Relaxed structures: 4H SiC(11-20) on P21 HfZrO4(001) [ferroelectric hafnia (100)]

1 cell of SiC(11-20) on 2 of HfZrO4(001), with [1-100] along [010]; the film is strained by +0.2% and −5.0% in the plane and +1.4% along its normal. The learned potential PET-MAD placed the film on the substrate, for up to three pairs of terminations. DFT then relaxed up to 6 Å on each side of the interface, with the rest of the substrate held and the rest of the film rigid, and the same atoms of each slab alone.

The interface (48 C, 16 Hf, 64 O, 48 Si and 16 Zr atoms), relaxed in r2SCAN+rVV10:
192
Lattice="0 5.0603 0 -10.0787 0 0 0 0 51.84" pbc="T T F"
O -10.071 1.216 6.564
O -5.032 1.216 6.564
O -7.593 3.902 6.753
O -2.554 3.902 6.753
Hf -8.872 2.496 7.493
Hf -3.832 2.496 7.493
Hf -6.269 0.032 7.675
Hf -1.23 0.032 7.675
O -7.369 1.572 8.36
O -2.33 1.572 8.36
O -9.978 3.769 8.601
O -4.938 3.769 8.601
O -9.982 1.246 9.147
O -4.943 1.246 9.147
O -7.303 4.206 9.488
O -2.263 4.206 9.488
Zr -6.247 2.51 10.104
Zr -1.208 2.51 10.104
Zr -8.889 0.005 10.395
Zr -3.85 0.005 10.395
O -7.906 1.769 10.985
O -2.867 1.769 10.985
O -5.218 3.786 11.418
O -0.178 3.786 11.418
O -5.236 1.26 11.722
O -0.197 1.26 11.722
O -7.907 4.335 12.201
O -2.868 4.335 12.201
Hf -8.916 2.516 12.723
Hf -3.877 2.516 12.723
Hf -6.209 5.046 13.058
Hf -1.169 5.046 13.058
O -7.218 1.805 13.58
O -2.179 1.805 13.58
O -9.878 3.782 14.106
O -4.838 3.782 14.106
O -9.887 1.254 14.276
O -4.848 1.254 14.276
O -7.185 4.362 14.818
O -2.145 4.362 14.818
Zr -6.22 2.51 15.349
Zr -1.181 2.51 15.349
Zr -8.904 5.04 15.679
Zr -3.864 5.04 15.679
O -7.939 1.832 16.21
O -2.9 1.832 16.21
O -5.237 3.784 16.752
O -0.197 3.784 16.752
O -5.246 1.252 16.922
O -0.206 1.252 16.922
O -7.906 4.335 17.448
O -2.866 4.335 17.448
Hf -8.915 2.516 17.97
Hf -3.876 2.516 17.97
Hf -6.208 5.046 18.305
Hf -1.168 5.046 18.305
O -7.217 1.805 18.827
O -2.177 1.805 18.827
O -9.877 3.782 19.353
O -4.837 3.782 19.353
O -9.886 1.254 19.522
O -4.846 1.254 19.522
O -7.184 4.362 20.065
O -2.144 4.362 20.065
Zr -6.219 2.51 20.596
Zr -1.18 2.51 20.596
Zr -8.902 5.04 20.926
Zr -3.863 5.04 20.926
O -7.938 1.832 21.456
O -2.899 1.832 21.456
O -5.247 3.804 21.969
O -0.196 3.784 22.008
O -0.229 1.26 22.135
O -5.25 1.284 22.213
O -2.831 4.254 22.631
O -7.897 4.323 22.657
Hf -3.852 2.514 23.232
Hf -8.934 2.567 23.209
Hf -6.214 5.042 23.557
Hf -1.162 5.033 23.554
O -2.448 1.453 24.261
O -7.452 1.607 24.308
O -4.852 3.78 24.521
O -10.013 1.437 24.603
O -9.852 3.907 24.681
O -5.015 1.272 24.854
O -2.215 4.063 25.127
O -7.234 4.256 25.188
Zr -3.686 0.035 25.936
Zr -8.69 0.37 25.892
Zr -1.134 2.527 25.964
Zr -6.168 2.623 25.955
O -3.091 2.112 26.692
O -8.176 2.298 26.733
O -0.575 0.633 26.799
O -5.353 4.245 26.911
C -5.514 1.667 28.042
C -0.476 3.204 28.042
C -7.998 4.85 28.025
Si -8.692 3.157 28.118
C -2.981 4.985 28.122
Si -3.645 1.629 28.213
Si -1.147 4.908 28.162
Si -6.146 5.016 28.175
Si -8.65 0.628 29.609
C -8.024 2.36 29.645
Si -6.144 2.445 29.626
Si -1.088 2.393 29.626
Si -3.624 4.167 29.648
C -0.453 0.665 29.662
C -2.969 2.456 29.688
C -5.508 4.17 29.687
C -5.508 1.636 31.205
Si -3.621 1.617 31.232
Si -8.659 3.194 31.21
C -0.464 3.196 31.202
C -8.018 4.917 31.202
Si -1.098 4.922 31.221
Si -6.142 4.969 31.233
C -2.977 4.96 31.22
Si -8.658 0.678 32.766
C -0.462 0.668 32.774
C -8.017 2.4 32.771
Si -6.138 2.436 32.771
C -2.976 2.422 32.78
Si -1.097 2.392 32.769
Si -3.617 4.142 32.774
C -5.501 4.159 32.78
C -5.502 1.624 34.331
Si -3.619 1.604 34.331
Si -8.659 3.22 34.332
C -0.463 3.2 34.33
C -8.015 4.942 34.332
C -2.976 4.942 34.331
Si -1.099 4.925 34.33
Si -6.139 4.962 34.331
Si -8.659 0.69 35.89
C -0.463 0.67 35.889
C -8.015 2.412 35.89
Si -6.139 2.432 35.889
C -2.976 2.412 35.889
Si -1.099 2.395 35.889
Si -3.619 4.134 35.889
C -5.502 4.154 35.889
C -5.502 1.624 37.448
Si -3.619 1.604 37.448
Si -8.659 3.22 37.449
C -0.463 3.2 37.447
C -8.015 4.942 37.449
C -2.976 4.942 37.448
Si -1.099 4.925 37.447
Si -6.139 4.962 37.448
Si -8.659 0.69 39.007
C -0.463 0.67 39.006
C -8.015 2.412 39.008
Si -6.139 2.432 39.006
C -2.976 2.412 39.007
Si -1.099 2.395 39.006
Si -3.619 4.134 39.006
C -5.502 4.154 39.007
C -5.501 1.631 40.561
Si -3.619 1.611 40.569
Si -8.658 3.213 40.569
C -0.462 3.193 40.563
C -8.013 4.936 40.559
C -2.973 4.948 40.558
Si -1.098 4.917 40.562
Si -6.137 4.967 40.563
C -0.464 0.648 42.122
Si -8.661 0.679 42.104
C -8.017 2.406 42.132
Si -6.139 2.449 42.106
C -2.977 2.418 42.131
Si -1.1 2.374 42.106
Si -3.62 4.144 42.104
C -5.503 4.175 42.123
C -5.489 1.641 43.686
Si -3.614 1.627 43.733
Si -8.654 3.197 43.732
C -0.452 3.183 43.687
C -7.999 4.911 43.682
Si -1.089 4.895 43.714
Si -6.128 4.99 43.712
C -2.958 4.974 43.681
Si -8.769 0.843 45.019
Si -1.232 2.201 45.042
Si -6.269 2.623 45.039
Si -3.731 3.98 45.017
C -0.42 0.645 45.22
C -5.46 4.177 45.216
C -7.996 2.396 45.287
C -2.958 2.428 45.287

The strained slab of 4H SiC(11-20) alone (48 C and 48 Si atoms), relaxed in r2SCAN+rVV10:
96
Lattice="0 5.0603 0 -10.0787 0 0 0 0 30.24" pbc="T T F"
C -8.001 4.955 6.476
C -2.961 4.954 6.476
C -5.45 1.649 6.557
C -0.41 3.2 6.557
Si -6.259 0.089 6.725
Si -1.22 4.759 6.724
Si -3.717 1.468 6.757
Si -8.756 3.381 6.758
Si -8.65 0.682 8.04
Si -3.611 4.167 8.039
C -0.453 0.672 8.09
C -7.997 2.398 8.108
Si -1.084 2.389 8.072
Si -6.123 2.46 8.072
C -2.958 2.451 8.107
C -5.492 4.177 8.09
Si -3.619 1.623 9.679
C -5.503 1.654 9.666
Si -8.658 3.225 9.679
C -0.464 3.195 9.665
Si -1.103 4.92 9.675
C -8.021 4.952 9.654
Si -6.142 4.989 9.676
C -2.981 4.957 9.653
Si -8.654 0.696 11.218
C -0.461 0.678 11.223
C -8.013 2.418 11.23
Si -6.135 2.448 11.226
C -2.974 2.431 11.229
Si -1.096 2.401 11.225
C -5.5 4.171 11.223
Si -3.615 4.152 11.218
C -5.501 1.636 12.783
Si -3.618 1.616 12.783
Si -8.658 3.232 12.784
C -0.462 3.213 12.782
Si -1.098 4.937 12.782
C -8.014 4.954 12.784
Si -6.138 4.974 12.783
C -2.975 4.954 12.783
Si -8.658 0.702 14.342
C -0.462 0.683 14.341
C -8.014 2.424 14.343
Si -6.138 2.444 14.341
C -2.975 2.424 14.342
Si -1.098 2.407 14.341
Si -3.618 4.146 14.341
C -5.501 4.166 14.341
C -5.501 1.636 15.9
Si -3.618 1.616 15.9
Si -8.658 3.232 15.901
C -0.462 3.213 15.899
Si -1.098 4.937 15.899
C -8.014 4.954 15.901
Si -6.138 4.974 15.9
C -2.975 4.954 15.9
Si -8.658 0.702 17.46
C -0.462 0.683 17.458
C -8.014 2.424 17.46
Si -6.138 2.444 17.459
C -2.975 2.424 17.459
Si -1.098 2.407 17.458
Si -3.618 4.146 17.458
C -5.501 4.166 17.459
C -5.5 1.643 19.014
Si -3.618 1.623 19.021
Si -8.657 3.225 19.021
C -0.461 3.205 19.015
C -8.012 4.949 19.011
Si -1.097 4.929 19.014
Si -6.136 4.979 19.015
C -2.973 4.96 19.01
Si -8.66 0.691 20.556
C -0.464 0.66 20.575
C -8.017 2.418 20.584
C -2.976 2.43 20.583
Si -1.099 2.386 20.558
Si -6.139 2.461 20.558
C -5.502 4.187 20.575
Si -3.619 4.156 20.556
C -5.488 1.653 22.138
C -0.451 3.195 22.139
C -7.998 4.923 22.134
C -2.957 4.986 22.133
Si -3.613 1.639 22.185
Si -8.654 3.209 22.184
Si -1.088 4.907 22.166
Si -6.127 5.002 22.164
Si -8.768 0.855 23.471
Si -1.232 2.213 23.494
Si -6.269 2.635 23.492
Si -3.73 3.993 23.469
C -0.419 0.657 23.672
C -7.995 2.409 23.739
C -2.957 2.44 23.739
C -5.459 4.19 23.669
